Relaxed point defects in Zr3VFe8 (P3m1)

Each is one defect in a periodic cell, named by the atoms that it adds and removes. Nearby atoms may have rearranged, and its site needn't be the most stable one. Unless it was free, the lattice is the bulk crystal's, which may come from another functional.

One Zr vacancy (Fe32V4Zr11, net moment 57.2 μB), relaxed in r2SCAN:
47
Lattice="-2.4898 4.3125 -8.0858 -2.4898 4.3125 8.0858 9.9592 0 0" pbc="T T T"
Fe 7.414 4.281 -7.962
Fe -0.03 4.307 -6.562
Fe 4.985 4.298 -6.545
Zr 7.451 4.303 -5.065
Zr 2.488 4.3 -4.985
Fe -0.002 5.749 -4.529
Fe 4.978 5.764 -4.519
V -0.038 2.923 -4.126
V 4.976 2.874 -4.093
Fe 7.484 2.879 -2.553
Fe 6.235 5.043 -2.553
Fe 2.484 2.872 -2.539
Fe -1.248 5.03 -2.539
Fe 1.247 5.032 -2.529
Fe 3.73 5.044 -2.537
Fe 0.001 7.189 -2.529
Fe 5.015 7.243 -2.548
Zr 4.978 2.875 -1.065
Zr 0.023 2.746 -1.039
Zr 2.579 7.24 -1.028
Zr -2.59 7.273 -1.039
Fe 2.444 1.412 -0.525
Fe 7.511 1.412 -0.504
Fe -0.007 5.746 -0.501
Fe 4.978 5.799 -0.504
Zr -2.475 4.322 -0.024
Zr 2.475 4.312 -0.01
Zr -0.009 8.613 -0.01
Fe -1.234 2.138 1.531
Fe 1.224 2.134 1.524
Fe 6.224 2.158 1.547
Fe 4.98 4.312 1.547
Fe -3.746 6.489 1.531
Fe 3.725 6.481 1.541
Fe 3.736 2.158 1.552
Fe -0.006 4.296 1.554
Fe -1.263 6.473 1.554
Fe 1.237 6.465 1.555
Zr -2.486 4.315 3.084
Zr 2.477 4.318 3.101
Fe -0.063 5.714 3.629
Fe 4.991 5.742 3.567
V 0.022 2.819 3.96
V 4.984 2.878 4.003
Fe 1.239 5.029 5.547
Fe 3.743 5.022 5.548
Fe 6.29 5.035 5.538

One V vacancy (Fe32V3Zr12, net moment 58.3 μB), relaxed in r2SCAN:
47
Lattice="-2.4898 4.3125 -8.0858 -2.4898 4.3125 8.0858 9.9592 0 0" pbc="T T T"
Fe -0.006 4.303 -6.551
Fe 4.98 4.308 -6.451
Zr 2.471 4.301 -4.999
Zr -2.484 4.357 -4.981
Fe -0.008 5.755 -4.541
V 4.971 2.829 -4.109
V 0.003 2.877 -4.103
Fe 3.744 5.036 -2.652
Fe 2.498 2.885 -2.557
Fe -1.267 5.033 -2.561
Fe 1.258 5.033 -2.557
Fe 6.21 5.036 -2.642
Fe -0.002 7.194 -2.553
Fe 4.977 7.172 -2.642
Fe 7.455 2.875 -2.546
Zr -0.006 2.871 -1.083
Zr 4.978 2.878 -1.083
Zr -2.495 7.184 -1.149
Zr 2.492 7.184 -1.083
Fe 4.977 5.748 -0.572
Fe 2.483 1.433 -0.503
Fe -0.007 5.746 -0.503
Fe 7.469 1.437 -0.436
Zr 4.982 0.001 0.001
Zr 9.951 0.002 0
Zr 2.485 4.309 -0.025
Zr 7.467 4.304 0
Fe 1.226 2.167 1.549
Fe 3.741 2.159 1.533
Fe 0 4.29 1.549
Fe 4.981 4.308 1.524
Fe -3.734 6.469 1.525
Fe -1.256 6.468 1.534
Fe 1.251 6.473 1.533
Fe 3.732 6.472 1.524
Fe -1.24 2.159 1.626
Fe 6.221 2.158 1.634
Zr -2.448 4.295 3.104
Zr 2.464 4.297 3.082
Fe 0.001 5.74 3.545
Fe 4.983 5.751 3.544
Fe 0.08 2.921 3.966
V 4.936 2.89 3.977
Fe -1.254 5.01 5.525
Fe 1.25 5.026 5.533
Fe 6.218 5.018 5.54
Fe 3.74 5.034 5.55

One Fe vacancy (Fe31V4Zr12, net moment 52.7 μB), relaxed in r2SCAN:
47
Lattice="-2.4898 4.3125 -8.0858 -2.4898 4.3125 8.0858 9.9592 0 0" pbc="T T T"
Zr -2.484 4.316 -8.066
Zr 2.483 4.316 -8.073
Fe 4.976 4.305 -6.531
Fe 0.003 4.308 -6.445
Zr 2.5 4.3 -4.979
Zr 7.459 4.307 -4.982
Fe 4.979 5.751 -4.527
V 0 2.838 -4.09
V 4.98 2.875 -4.087
Fe -1.232 5.039 -2.636
Fe 1.234 5.036 -2.631
Fe -0.001 7.175 -2.631
Fe 2.481 2.882 -2.531
Fe 7.48 2.885 -2.549
Fe 3.72 5.032 -2.545
Fe 6.239 5.035 -2.549
Fe 4.983 7.194 -2.537
Zr 0.002 2.878 -1.073
Zr 4.979 2.874 -1.068
Zr -2.486 7.188 -1.073
Zr 2.487 7.186 -1.071
Fe 0.001 5.751 -0.566
Fe 7.468 1.437 -0.495
Fe 4.978 5.749 -0.495
Fe 2.492 1.439 -0.435
Zr -2.489 4.313 -0.012
Zr 2.489 4.305 0.012
Fe 0.002 4.31 1.53
Fe -1.246 6.472 1.53
Fe 1.245 6.469 1.532
Fe -1.235 2.162 1.55
Fe 1.243 2.161 1.641
Fe 3.736 2.157 1.642
Fe 6.214 2.159 1.551
Fe 4.977 4.302 1.551
Fe -3.725 6.474 1.55
Fe 3.727 6.47 1.554
Zr -2.485 4.315 3.093
Zr 2.484 4.328 3.106
Fe 4.98 5.749 3.559
Fe 0.001 5.75 3.558
V -0.032 2.894 3.996
V 5.013 2.894 3.996
Fe 3.728 5.018 5.541
Fe 6.232 5.031 5.549
Fe -1.244 5.032 5.564
Fe 1.246 5.02 5.555
